Relaxed crystal structures

HfGa2 (I41/amd), relaxed in r2SCAN:
{"group": "I4_1/amd", "origin": 2, "cell": {"a": 4.032, "c": 25.369}, "sites": [["Hf", "8e", 0, 0.25, 0.2997], ["Ga", "8e", 0, 0.25, 0.1242], ["Ga", "8e", 0, 0.25, 0.7865]]}

Hf2Ga3Al (Cmmm), relaxed in r2SCAN:
{"group": "Cmmm", "cell": {"a": 3.916, "b": 12.775, "c": 4.129}, "sites": [["Hf", "4i", 0, 0.3477, 0], ["Ga", "2a", 0, 0, 0], ["Ga", "4j", 0, 0.1757, 0.5], ["Al", "2c", 0.5, 0, 0.5]]}

HfBeSi (P63/mmc), relaxed in r2SCAN:
{"group": "P6_3/mmc", "cell": {"a": 3.697, "c": 7.098}, "sites": [["Hf", "2a", 0, 0, 0], ["Be", "2c", "1/3", "2/3", 0.25], ["Si", "2d", "1/3", "2/3", 0.75]]}

HfZrB4 (Pmmm), relaxed in r2SCAN:
{"group": "Pmmm", "cell": {"a": 3.153, "b": 3.514, "c": 5.461}, "sites": [["Hf", "1a", 0, 0, 0], ["Zr", "1d", 0.5, 0, 0.5], ["B", "2r", 0, 0.5, 0.3316], ["B", "2t", 0.5, 0.5, 0.1654]]}

HfTiB4 (P6/mmm), relaxed in r2SCAN:
{"group": "P6/mmm", "cell": {"a": 3.084, "c": 6.704}, "sites": [["Hf", "1a", 0, 0, 0], ["Ti", "1b", 0, 0, 0.5], ["B", "4h", "1/3", "2/3", 0.2625]]}

Hf2ZrB6 (P6/mmm), relaxed in r2SCAN:
{"group": "P6/mmm", "cell": {"a": 3.147, "c": 10.51}, "sites": [["Hf", "2e", 0, 0, 0.3348], ["Zr", "1a", 0, 0, 0], ["B", "2d", "1/3", "2/3", 0.5], ["B", "4h", "1/3", "2/3", 0.17]]}

ScHf2Ga3 (Imm2), relaxed in r2SCAN:
{"group": "Imm2", "cell": {"a": 3.837, "b": 3.889, "c": 60.576}, "sites": [["Sc", "2a", 0, 0, 0], ["Sc", "2a", 0, 0, 0.3335], ["Sc", "2a", 0, 0, 0.6661], ["Sc", "2b", 0, 0.5, 0.7148], ["Hf", "2a", 0, 0, 0.1301], ["Hf", "2a", 0, 0, 0.4635], ["Hf", "2a", 0, 0, 0.797], ["Hf", "2b", 0, 0.5, 0.0481], ["Hf", "2b", 0, 0.5, 0.2509], ["Hf", "2b", 0, 0.5, 0.3817], ["Hf", "2b", 0, 0.5, 0.5831], ["Hf", "2b", 0, 0.5, 0.9167], ["Ga", "2a", 0, 0, 0.177], ["Ga", "2a", 0, 0, 0.2879], ["Ga", "2a", 0, 0, 0.5105], ["Ga", "2a", 0, 0, 0.6205], ["Ga", "2a", 0, 0, 0.8441], ["Ga", "2a", 0, 0, 0.9542], ["Ga", "2b", 0, 0.5, 0.0934], ["Ga", "2b", 0, 0.5, 0.2039], ["Ga", "2b", 0, 0.5, 0.427], ["Ga", "2b", 0, 0.5, 0.5372], ["Ga", "2b", 0, 0.5, 0.7603], ["Ga", "2b", 0, 0.5, 0.8708]]}

HfAl2 (P63/mmc), relaxed in r2SCAN:
{"group": "P6_3/mmc", "cell": {"a": 5.232, "c": 8.645}, "sites": [["Hf", "4f", "1/3", "2/3", 0.0643], ["Al", "2a", 0, 0, 0], ["Al", "6h", 0.8292, 0.6584, 0.25]]}

MgHf2 (I4/mmm), relaxed in r2SCAN:
{"group": "I4/mmm", "cell": {"a": 3.059, "c": 14.535}, "sites": [["Mg", "2a", 0, 0, 0], ["Hf", "4e", 0, 0, 0.3231]]}
